Relaxed structures from a DFT study of the (31-42) twin boundary in hcp Re

They can include metastable forms and reference structures, such as a clean host or a free molecule. Learned potentials proposed many of the starting structures, and made any amorphous part.

One form of the boundary (Re76), relaxed in r2SCAN:
76
Lattice="6.5371 0 0 -0.4459 7.0811 0 0 0 24.6046" pbc="T T T"
Re -0.136 4.777 0.154
Re 1.26 0.239 0.578
Re 4.646 6.83 0.757
Re 6.037 2.288 1.173
Re 3.348 1.788 1.415
Re 4.318 4.338 1.859
Re 1.621 3.834 2.023
Re 2.557 6.336 2.501
Re -0.124 5.87 2.704
Re 1.23 1.34 3.033
Re 5.165 0.791 3.256
Re 6.073 3.395 3.751
Re 3.291 2.932 3.987
Re 4.284 5.356 4.483
Re 1.571 4.801 4.63
Re 3.056 0.432 4.838
Re -0.095 6.961 5.267
Re 5.039 2.038 5.608
Re 1.214 2.354 5.621
Re 3.443 3.981 6.844
Re 1.903 6.156 6.795
Re 4.463 6.616 6.809
Re 6.19 4.429 6.864
Re 5.403 1.958 7.975
Re 1.468 2.422 8.097
Re 0.023 6.935 8.373
Re 3.216 0.43 8.762
Re 1.769 4.844 9.037
Re 4.457 5.335 9.129
Re 3.552 2.896 9.615
Re 6.243 3.436 9.883
Re 5.321 0.8 10.39
Re 1.402 1.343 10.595
Re 0.048 5.884 10.929
Re 2.739 6.351 11.129
Re 1.812 3.843 11.595
Re 4.49 4.353 11.777
Re 3.525 1.805 12.211
Re 6.228 2.304 12.456
Re 4.831 6.842 12.88
Re 1.446 0.251 13.059
Re 0.054 4.793 13.475
Re 2.743 5.294 13.717
Re 1.773 2.743 14.161
Re 4.47 3.247 14.325
Re 3.534 0.745 14.803
Re 6.215 1.211 15.007
Re 4.861 5.741 15.335
Re 0.926 6.291 15.558
Re 0.018 3.687 16.053
Re 2.8 4.149 16.29
Re 1.808 1.725 16.785
Re 4.52 2.281 16.933
Re 3.035 6.649 17.14
Re 6.186 0.12 17.57
Re 4.878 4.727 17.923
Re 1.052 5.043 17.911
Re 1.629 0.465 19.111
Re 4.188 0.925 19.098
Re 2.648 3.1 19.146
Re -0.099 2.652 19.166
Re 0.688 5.124 20.278
Re 4.623 4.659 20.399
Re 6.068 0.146 20.676
Re 2.875 6.651 21.064
Re 4.322 2.237 21.339
Re 1.634 1.746 21.432
Re 2.539 4.185 21.918
Re -0.152 3.645 22.185
Re 0.77 6.281 22.692
Re 4.689 5.738 22.897
Re 6.043 1.197 23.232
Re 3.352 0.73 23.431
Re 4.279 3.239 23.897
Re 1.601 2.728 24.079
Re 2.567 5.276 24.513

One form of the boundary (Re78), relaxed in r2SCAN:
78
Lattice="6.5371 0 0 -0.4459 7.0811 0 0 0 25.212" pbc="T T T"
Re 1.587 5.875 0.434
Re 5.399 5.362 0.566
Re 0.278 0.815 1.021
Re 4.118 0.34 1.246
Re 5.074 2.874 1.679
Re 2.4 2.34 1.817
Re 3.326 4.922 2.27
Re 0.601 4.438 2.497
Re 5.421 6.407 3.093
Re 1.603 6.949 3.052
Re 0.307 1.918 3.451
Re 4.181 1.407 3.822
Re 2.389 3.419 4.241
Re 5.068 3.957 4.293
Re 3.398 5.984 4.862
Re 0.804 5.33 5.121
Re 6.263 0.248 5.491
Re 2.053 1.182 5.602
Re 0.027 2.879 6.011
Re 4.327 1.181 6.727
Re 2.839 3.785 6.701
Re 5.028 5.628 7.241
Re 2.17 6.274 7.209
Re 4.797 3.205 8.14
Re 0.738 4.034 8.196
Re 6.427 1.179 8.43
Re 2.434 1.811 8.607
Re 3.767 6.911 9.316
Re 0.954 6.387 9.363
Re 2.846 4.369 9.729
Re 5.474 4.85 10.094
Re 4.515 2.25 10.493
Re 0.707 2.775 10.572
Re 6.245 0.304 11.107
Re 2.448 0.756 11.284
Re 1.053 5.255 11.755
Re 3.72 5.8 11.914
Re 2.768 3.276 12.33
Re 5.472 3.741 12.557
Re 4.504 1.206 13.04
Re 0.692 1.719 13.172
Re 5.813 6.266 13.627
Re 1.973 6.741 13.852
Re 1.017 4.207 14.285
Re 3.691 4.741 14.423
Re 2.765 2.159 14.876
Re 5.49 2.643 15.103
Re 4.488 0.132 15.658
Re 0.67 0.674 15.699
Re 5.784 5.163 16.057
Re 1.91 5.674 16.428
Re 3.702 3.662 16.847
Re 1.023 3.124 16.899
Re 2.693 1.097 17.468
Re 5.287 1.751 17.727
Re -0.172 6.833 18.097
Re 4.038 5.9 18.208
Re 6.064 4.202 18.617
Re 3.252 3.296 19.307
Re 1.764 5.9 19.333
Re 3.922 0.807 19.815
Re 1.063 1.453 19.847
Re 1.294 3.876 20.746
Re 5.353 3.047 20.802
Re -0.336 5.902 21.036
Re 3.657 5.271 21.213
Re 2.324 0.17 21.922
Re 5.137 0.694 21.969
Re 3.245 2.712 22.335
Re 0.617 2.231 22.7
Re 1.576 4.831 23.099
Re 5.384 4.306 23.178
Re -0.154 6.778 23.713
Re 3.643 6.325 23.89
Re 5.038 1.826 24.361
Re 2.371 1.281 24.519
Re 3.323 3.805 24.936
Re 0.619 3.34 25.163

One form of the boundary (Re78), relaxed in r2SCAN:
78
Lattice="6.5371 0 0 -0.4459 7.0811 0 0 0 25.1736" pbc="T T T"
Re 2.253 0.466 0.05
Re 5.638 7.079 0.281
Re 0.495 2.519 0.692
Re 4.38 1.99 0.88
Re 5.306 4.58 1.326
Re 2.578 4.095 1.49
Re 3.59 6.591 2.065
Re 0.843 6.107 2.154
Re 2.283 1.582 2.494
Re 6.168 1.068 2.869
Re 0.529 3.68 3.214
Re 4.283 3.104 3.294
Re 5.307 5.592 4.054
Re 2.734 4.92 4.152
Re 4.052 0.763 4.489
Re 1.251 6.934 4.553
Re 1.625 2.354 5.096
Re 5.568 2.919 5.406
Re 6.236 0.439 5.856
Re 0.737 5.001 6.116
Re 3.388 6.205 6.527
Re 2.77 3.654 6.911
Re 5.187 4.379 7.369
Re 4.313 1.639 7.468
Re 0.52 2.255 7.731
Re 2.187 0.087 8.274
Re 5.65 6.747 8.259
Re 0.879 4.672 8.854
Re 3.454 5.159 9.148
Re 2.558 2.595 9.448
Re 5.264 3.085 9.654
Re 4.269 0.605 10.077
Re 0.481 1.111 10.309
Re 5.588 5.622 10.744
Re 1.741 6.172 10.939
Re 0.808 3.603 11.366
Re 3.492 4.097 11.594
Re 2.536 1.559 12.021
Re 5.262 2.049 12.193
Re 3.838 6.615 12.637
Re 0.453 0.002 12.868
Re 5.596 4.562 13.279
Re 1.711 5.091 13.467
Re 0.786 2.501 13.912
Re 3.513 2.986 14.077
Re 2.501 0.49 14.652
Re 5.248 0.974 14.741
Re 3.808 5.5 15.081
Re -0.077 6.013 15.455
Re 5.562 3.401 15.801
Re 1.808 3.977 15.881
Re 0.784 1.489 16.641
Re 3.357 2.161 16.739
Re 4.841 0.147 17.139
Re 2.039 6.318 17.076
Re 4.466 4.727 17.682
Re 0.523 4.162 17.993
Re -0.145 6.642 18.443
Re 5.354 2.08 18.703
Re 2.704 0.876 19.114
Re 3.321 3.427 19.498
Re 0.904 2.702 19.955
Re 1.778 5.442 20.054
Re 5.571 4.826 20.317
Re 0.441 0.334 20.846
Re 3.904 6.994 20.861
Re 5.212 2.409 21.44
Re 2.637 1.922 21.734
Re 3.533 4.486 22.034
Re 0.827 3.996 22.241
Re 1.822 6.476 22.664
Re 5.61 5.97 22.896
Re 0.503 1.459 23.331
Re 4.35 0.909 23.525
Re 5.283 3.478 23.952
Re 2.599 2.984 24.181
Re 3.555 5.523 24.608
Re 0.829 5.032 24.78

One form of the boundary (Re150), relaxed in r2SCAN:
150
Lattice="13.0741 0 0 -0.4459 7.0811 0 0 0 24.3163" pbc="T T T"
Re 1.496 6.263 0.193
Re 8.002 6.275 0.173
Re 11.872 5.739 0.297
Re 5.301 5.715 0.357
Re 0.161 1.236 0.771
Re 6.76 1.235 0.774
Re 4.028 0.751 0.997
Re 10.543 0.758 1.031
Re 4.98 3.259 1.476
Re 8.789 2.677 1.585
Re 11.488 3.263 1.58
Re 2.313 2.77 1.685
Re 9.779 5.419 1.933
Re 3.134 5.224 2.064
Re 0.496 4.769 2.294
Re 7.111 4.786 2.302
Re 2.041 0.3 2.741
Re 12.014 6.802 2.735
Re 5.346 6.898 2.731
Re 8.469 0.142 3.083
Re 0.234 2.208 3.251
Re 6.815 2.345 3.31
Re 10.589 1.554 3.574
Re 4.007 1.855 3.67
Re 9.417 3.789 3.839
Re 5 4.442 3.976
Re 2.054 3.817 4.303
Re 3.365 6.379 4.464
Re 10.51 6.045 4.619
Re 0.456 5.911 4.746
Re 11.952 3.755 4.775
Re 6.552 0.031 5.13
Re 7.407 4.931 5.109
Re 1.847 1.267 5.37
Re 12.323 1.088 5.479
Re 8.378 2.088 5.493
Re 5.887 2.686 5.717
Re 8.819 6.984 6.13
Re 3.454 3.29 6.37
Re 4.343 0.793 6.453
Re 9.543 4.379 6.595
Re 2.259 5.684 6.631
Re 5.142 5.233 6.807
Re 12.082 5.562 6.865
Re 0.842 3.401 7.011
Re 11.379 2.875 7.318
Re 7.234 3.559 7.632
Re -0.045 0.86 7.909
Re 6.534 0.863 7.855
Re 2.428 1.395 8.098
Re 9.159 1.611 8.087
Re 7.672 5.997 8.383
Re 10.302 6.391 8.61
Re 1.051 5.929 8.735
Re 3.863 6.555 8.766
Re 2.901 3.927 9.026
Re 9.448 3.966 9.25
Re 5.554 4.444 9.386
Re 12.11 4.382 9.357
Re 11.183 1.837 9.793
Re 4.594 1.934 9.759
Re 0.809 2.453 9.949
Re 7.272 2.341 9.993
Re 5.939 6.927 10.412
Re 12.391 6.926 10.439
Re 9.064 0.33 10.561
Re 2.524 0.375 10.653
Re 7.648 4.897 11.042
Re 1.138 4.838 11.114
Re 3.767 5.383 11.213
Re 10.374 5.417 11.265
Re 9.399 2.838 11.686
Re 2.886 2.875 11.664
Re 5.565 3.35 11.906
Re 12.09 3.352 11.901
Re 4.627 0.806 12.331
Re 11.133 0.818 12.351
Re 0.756 1.342 12.455
Re 7.327 1.366 12.515
Re 5.868 5.846 12.933
Re 12.467 5.845 12.929
Re 2.086 6.323 13.189
Re 8.601 6.33 13.155
Re 7.648 3.822 13.634
Re 1.14 3.818 13.738
Re 3.839 4.404 13.744
Re 10.315 4.311 13.843
Re 2.849 1.662 14.091
Re 9.494 1.857 14.222
Re 5.518 2.295 14.46
Re 12.132 2.312 14.452
Re 7.283 0.183 14.889
Re 0.614 0.279 14.893
Re 10.587 6.781 14.899
Re 4.159 6.939 15.241
Re 12.394 4.873 15.41
Re 5.813 4.736 15.468
Re 2.039 5.527 15.732
Re 8.621 5.226 15.828
Re 3.211 3.292 15.997
Re 7.628 2.639 16.134
Re 10.574 3.265 16.461
Re 9.263 0.702 16.622
Re 2.118 1.036 16.777
Re 12.172 1.17 16.904
Re 0.677 3.326 16.934
Re 5.222 2.151 17.267
Re 6.076 7.05 17.288
Re 10.781 5.814 17.528
Re 0.305 5.993 17.637
Re 4.25 4.993 17.651
Re 6.741 4.396 17.875
Re 3.809 0.098 18.288
Re 9.174 3.791 18.528
Re 8.285 6.288 18.611
Re 10.369 1.397 18.79
Re 3.085 2.702 18.753
Re 0.546 1.519 19.023
Re 7.487 1.848 18.965
Re 11.786 3.68 19.17
Re 1.249 4.206 19.476
Re 5.395 3.522 19.79
Re 6.094 6.218 20.013
Re 12.673 6.221 20.067
Re 3.469 5.47 20.245
Re 10.2 5.686 20.256
Re 4.956 1.084 20.542
Re 2.326 0.69 20.768
Re 8.765 0.526 20.925
Re 11.577 1.152 20.893
Re 9.727 3.155 21.184
Re 3.18 3.115 21.408
Re 7.074 2.637 21.544
Re 0.518 2.699 21.516
Re 8.034 5.147 21.918
Re 1.445 5.244 21.952
Re 11.819 4.628 22.107
Re 5.356 4.74 22.151
Re 0.237 0.155 22.597
Re 6.689 0.154 22.57
Re 3.564 6.751 22.719
Re 10.104 6.707 22.811
Re 4.98 2.184 23.2
Re 11.49 2.243 23.272
Re 2.255 1.664 23.424
Re 8.861 1.698 23.371
Re 3.229 4.243 23.844
Re 9.743 4.206 23.822
Re 0.538 3.729 24.059
Re 7.064 3.731 24.064

One form of the boundary (Re78), relaxed in r2SCAN:
78
Lattice="6.5371 0 0 -0.4459 7.0811 0 0 0 25.249" pbc="T T T"
Re 2.678 4.817 0.359
Re -0.064 4.29 0.575
Re 0.896 6.883 0.995
Re 4.72 6.38 1.266
Re 6.124 1.799 1.647
Re 3.446 1.278 1.891
Re 4.38 3.843 2.322
Re 1.715 3.367 2.511
Re 2.64 5.877 2.861
Re -0.025 5.395 3.033
Re 1.294 0.821 3.576
Re 5.256 0.475 3.901
Re 6.168 3.012 4.044
Re 3.365 2.448 4.434
Re 4.134 4.941 4.936
Re 2.633 7.012 5.23
Re -0.13 5.923 5.563
Re 1.771 4.151 5.895
Re 0.802 1.414 6.138
Re 5.511 3.164 6.408
Re 3.208 1.932 7.029
Re 4.531 6.923 7.219
Re 1.742 6.461 7.468
Re 3.535 4.524 7.881
Re 6.192 4.944 8.132
Re 1.362 2.922 8.593
Re 5.239 2.281 8.722
Re 0.376 0.354 9.148
Re 3.084 0.839 9.459
Re 1.731 5.321 9.86
Re 4.431 5.901 10.009
Re 3.444 3.356 10.446
Re 6.164 3.872 10.678
Re 5.211 1.303 11.167
Re 1.358 1.81 11.275
Re -0.041 6.358 11.724
Re 2.652 6.831 11.949
Re 1.713 4.313 12.389
Re 4.39 4.789 12.576
Re 3.413 2.264 12.983
Re 6.155 2.791 13.2
Re 5.195 0.198 13.619
Re 1.371 0.701 13.89
Re -0.033 5.282 14.271
Re 2.646 5.803 14.516
Re 1.711 3.238 14.947
Re 4.376 3.714 15.135
Re 3.451 1.204 15.486
Re 6.116 1.686 15.657
Re 4.798 6.26 16.2
Re 0.836 6.606 16.526
Re -0.077 4.069 16.668
Re 2.727 4.633 17.059
Re 1.957 2.14 17.56
Re 3.458 0.07 17.854
Re 6.221 1.158 18.187
Re 4.32 2.93 18.52
Re 5.289 5.667 18.763
Re 0.58 3.917 19.033
Re 2.884 5.149 19.654
Re 1.56 0.158 19.844
Re 4.349 0.62 20.092
Re 2.556 2.557 20.505
Re -0.1 2.137 20.756
Re 4.729 4.159 21.217
Re 0.852 4.801 21.346
Re 5.715 6.727 21.773
Re 3.007 6.243 22.083
Re 4.36 1.761 22.484
Re 1.66 1.18 22.634
Re 2.647 3.725 23.071
Re -0.073 3.209 23.302
Re 0.88 5.778 23.792
Re 4.734 5.271 23.9
Re 6.132 0.723 24.349
Re 3.439 0.25 24.573
Re 4.378 2.768 25.014
Re 1.701 2.292 25.2

The cleaved cell (Re150), relaxed in r2SCAN:
150
Lattice="13.0741 0 0 -0.4459 7.0811 0 0 0 37.3163" pbc="T T F"
Re 4.138 0.608 6.918
Re 10.666 0.614 6.917
Re 3.016 4.869 7.24
Re 9.565 4.907 7.228
Re 5.502 5.485 7.419
Re 12.05 5.5 7.426
Re 4.7 2.991 7.692
Re 11.202 3 7.679
Re 0.797 3.508 7.929
Re 7.363 3.522 7.934
Re 12.839 0.93 8.346
Re 6.318 0.919 8.352
Re 2.448 1.402 8.498
Re 8.98 1.397 8.507
Re 1.107 6.007 8.936
Re 7.621 5.989 8.955
Re 3.819 6.417 9.202
Re 10.327 6.41 9.209
Re 2.896 3.904 9.632
Re 9.436 3.919 9.632
Re 5.583 4.423 9.828
Re 12.119 4.433 9.817
Re 4.611 1.881 10.232
Re 11.156 1.899 10.225
Re 0.783 2.429 10.448
Re 7.32 2.421 10.471
Re 12.464 6.934 10.863
Re 5.935 6.952 10.905
Re 2.539 0.376 11.084
Re 9.062 0.355 11.08
Re 1.114 4.88 11.508
Re 7.654 4.896 11.521
Re 3.793 5.401 11.709
Re 10.348 5.392 11.746
Re 9.375 2.84 12.157
Re 2.873 2.864 12.171
Re 5.554 3.328 12.362
Re 12.091 3.333 12.357
Re 4.611 0.794 12.822
Re 11.141 0.8 12.799
Re 0.76 1.33 12.934
Re 7.299 1.34 12.996
Re 5.884 5.822 13.413
Re 12.466 5.837 13.369
Re 8.605 6.328 13.648
Re 2.062 6.3 13.651
Re 7.641 3.804 14.113
Re 1.127 3.813 14.2
Re 3.835 4.399 14.221
Re 10.31 4.308 14.323
Re 2.842 1.641 14.564
Re 9.489 1.845 14.682
Re 5.519 2.286 14.933
Re 12.117 2.292 14.898
Re 7.279 0.17 15.367
Re 0.604 0.266 15.356
Re 10.588 6.768 15.359
Re 4.155 6.922 15.723
Re 5.809 4.72 15.946
Re 12.396 4.859 15.858
Re 2.035 5.52 16.195
Re 8.616 5.207 16.307
Re 3.201 3.282 16.466
Re 7.631 2.62 16.609
Re 10.591 3.247 16.927
Re 9.271 0.686 17.088
Re 2.11 1.027 17.244
Re 12.176 1.152 17.366
Re 0.669 3.315 17.403
Re 5.22 2.13 17.734
Re 6.075 7.031 17.767
Re 10.785 5.797 18.001
Re 4.249 4.97 18.127
Re 0.298 5.978 18.106
Re 6.737 4.372 18.35
Re 3.796 0.072 18.747
Re 9.169 3.769 18.978
Re 8.286 6.269 19.081
Re 3.083 2.686 19.218
Re 10.373 1.365 19.256
Re 7.494 1.826 19.442
Re 0.544 1.489 19.49
Re 11.773 3.655 19.631
Re 1.232 4.172 19.948
Re 5.391 3.49 20.264
Re 6.092 6.182 20.484
Re 12.665 6.185 20.539
Re 3.461 5.434 20.709
Re 10.197 5.651 20.733
Re 4.936 1.046 20.989
Re 2.315 0.662 21.232
Re 8.768 0.491 21.404
Re 11.584 1.131 21.353
Re 9.704 3.111 21.648
Re 3.174 3.084 21.883
Re 7.065 2.597 22.011
Re 0.51 2.671 21.994
Re 8.017 5.108 22.382
Re 1.433 5.222 22.417
Re 11.789 4.582 22.601
Re 5.353 4.71 22.617
Re 6.686 0.142 23.01
Re 0.204 0.102 23.081
Re 3.551 6.707 23.182
Re 10.106 6.69 23.28
Re 4.956 2.148 23.648
Re 11.471 2.173 23.735
Re 2.217 1.619 23.888
Re 8.839 1.684 23.873
Re 3.193 4.19 24.318
Re 9.748 4.177 24.293
Re 0.537 3.719 24.531
Re 7.04 3.701 24.54
Re 7.975 6.207 24.911
Re 1.489 6.22 24.961
Re 5.258 5.727 25.14
Re 11.862 5.738 25.117
Re 6.716 1.185 25.541
Re 0.167 1.214 25.611
Re 4.042 0.737 25.751
Re 10.516 0.688 25.826
Re 4.967 3.244 26.215
Re 11.479 3.242 26.236
Re 2.277 2.771 26.437
Re 8.827 2.755 26.436
Re 3.202 5.276 26.869
Re 9.786 5.296 26.863
Re 0.48 4.716 27.101
Re 7.096 4.815 27.069
Re 1.913 0.234 27.455
Re 8.457 0.229 27.479
Re 5.332 6.831 27.639
Re 11.881 6.816 27.636
Re 6.664 2.226 28.064
Re 3.971 1.772 28.34
Re 0.155 2.237 28.255
Re 10.577 1.869 28.385
Re 11.399 4.37 28.738
Re 4.907 4.264 28.796
Re 2.309 3.787 28.985
Re 8.741 3.829 28.982
Re 0.795 5.935 29.445
Re 3.401 6.449 29.388
Re 9.69 6.359 29.37
Re 7.023 5.909 29.603
Re 1.813 1.318 29.878
Re 8.448 1.329 29.853
Re 12.383 0.384 30.019
Re 5.947 0.845 30.094
Re 6.615 3.458 30.4

The cleaved cell (Re150), relaxed in r2SCAN:
150
Lattice="13.0741 0 0 -0.4459 7.0811 0 0 0 37.3163" pbc="T T F"
Re 7.254 3.573 6.899
Re 6.59 0.961 7.193
Re 13.028 0.515 7.267
Re 2.465 1.412 7.414
Re 9.094 1.438 7.427
Re 7.669 6.028 7.707
Re 1.42 6.049 7.859
Re 10.339 6.475 7.921
Re 4.053 6.574 7.9
Re 2.948 3.904 8.312
Re 9.384 3.938 8.304
Re 5.548 4.378 8.505
Re 12.056 4.483 8.561
Re 11.209 1.974 8.915
Re 4.617 1.893 8.968
Re 0.778 2.357 9.024
Re 7.313 2.324 9.224
Re 12.523 6.927 9.645
Re 5.981 6.944 9.663
Re 9.1 0.34 9.809
Re 2.561 0.357 9.839
Re 1.128 4.822 10.222
Re 7.727 4.91 10.241
Re 3.801 5.395 10.396
Re 10.421 5.415 10.426
Re 2.925 2.898 10.855
Re 9.459 2.873 10.859
Re 5.604 3.366 11.076
Re 12.122 3.365 11.066
Re 11.169 0.815 11.488
Re 4.678 0.824 11.557
Re 0.809 1.37 11.645
Re 7.352 1.361 11.742
Re 5.896 5.839 12.141
Re 12.494 5.838 12.111
Re 2.107 6.297 12.362
Re 8.631 6.318 12.369
Re 7.688 3.813 12.823
Re 1.183 3.841 12.904
Re 3.867 4.372 12.919
Re 10.361 4.305 13.017
Re 2.875 1.643 13.28
Re 9.544 1.85 13.4
Re 12.157 2.289 13.609
Re 5.554 2.292 13.659
Re 7.32 0.173 14.095
Re 0.645 0.275 14.077
Re 10.628 6.776 14.073
Re 4.204 6.921 14.424
Re 12.438 4.863 14.579
Re 5.856 4.733 14.67
Re 2.085 5.521 14.904
Re 8.67 5.211 15.02
Re 3.251 3.283 15.185
Re 7.674 2.629 15.323
Re 10.629 3.254 15.637
Re 9.312 0.696 15.806
Re 2.159 1.026 15.96
Re 12.22 1.16 16.081
Re 0.718 3.321 16.106
Re 5.27 2.138 16.455
Re 6.113 7.043 16.494
Re 10.83 5.809 16.709
Re 4.292 4.985 16.841
Re 0.345 5.98 16.818
Re 6.791 4.385 17.066
Re 3.836 0.082 17.476
Re 9.224 3.786 17.704
Re 8.332 6.284 17.799
Re 3.132 2.69 17.935
Re 10.419 1.385 17.97
Re 0.593 1.502 18.202
Re 7.543 1.842 18.16
Re 11.835 3.671 18.34
Re 1.295 4.192 18.655
Re 5.434 3.508 18.974
Re 6.145 6.203 19.202
Re -0.355 6.201 19.257
Re 3.511 5.453 19.431
Re 10.249 5.665 19.445
Re 4.987 1.063 19.716
Re 2.359 0.677 19.96
Re 8.83 0.512 20.117
Re 11.637 1.148 20.064
Re 9.751 3.125 20.359
Re 3.222 3.101 20.602
Re 7.112 2.611 20.725
Re 0.557 2.697 20.697
Re 8.062 5.121 21.092
Re 1.482 5.24 21.13
Re 11.846 4.624 21.314
Re 5.396 4.721 21.334
Re 6.735 0.148 21.74
Re 0.258 0.136 21.807
Re 3.609 6.739 21.904
Re 10.157 6.704 21.994
Re 5.02 2.169 22.372
Re 11.524 2.205 22.44
Re 2.274 1.648 22.605
Re 8.874 1.69 22.591
Re 3.252 4.225 23.027
Re 9.789 4.206 22.991
Re 0.565 3.714 23.237
Re 7.101 3.722 23.235
Re 8.048 6.252 23.646
Re 1.512 6.236 23.68
Re 5.329 5.755 23.852
Re 11.907 5.769 23.865
Re 0.206 1.205 24.345
Re 6.765 1.188 24.288
Re 4.053 0.721 24.482
Re 10.606 0.726 24.515
Re 4.991 3.219 24.94
Re 11.551 3.268 24.933
Re 8.857 2.74 25.126
Re 2.309 2.77 25.139
Re 3.266 5.303 25.554
Re 9.811 5.313 25.559
Re 7.107 4.783 25.718
Re 0.583 4.818 25.789
Re 1.984 0.274 26.229
Re 8.501 0.264 26.234
Re 11.893 6.836 26.448
Re 5.363 6.894 26.41
Re 6.79 2.317 26.825
Re 0.194 2.279 26.893
Re 10.602 1.769 27.038
Re 4.079 1.817 27.074
Re 5.028 4.34 27.482
Re 11.539 4.322 27.461
Re 8.919 3.894 27.613
Re 2.325 3.846 27.653
Re 3.261 6.305 28.087
Re 7.09 5.869 28.198
Re 9.793 6.349 28.223
Re 0.555 5.891 28.359
Re 1.902 1.305 28.793
Re 8.536 1.452 28.855
Re 12.416 0.833 28.977
Re 5.781 0.87 28.999
Re 6.681 3.355 29.305
Re 0.394 3.542 29.404
Re 10.813 2.906 29.454
Re 4.061 2.944 29.608
Re 11.417 5.353 29.894
Re 5.135 5.551 29.975
Re 8.888 4.52 30.077
Re 2.546 4.833 30.144
Re 3.651 0.418 30.336
Re 7.594 6.63 30.418
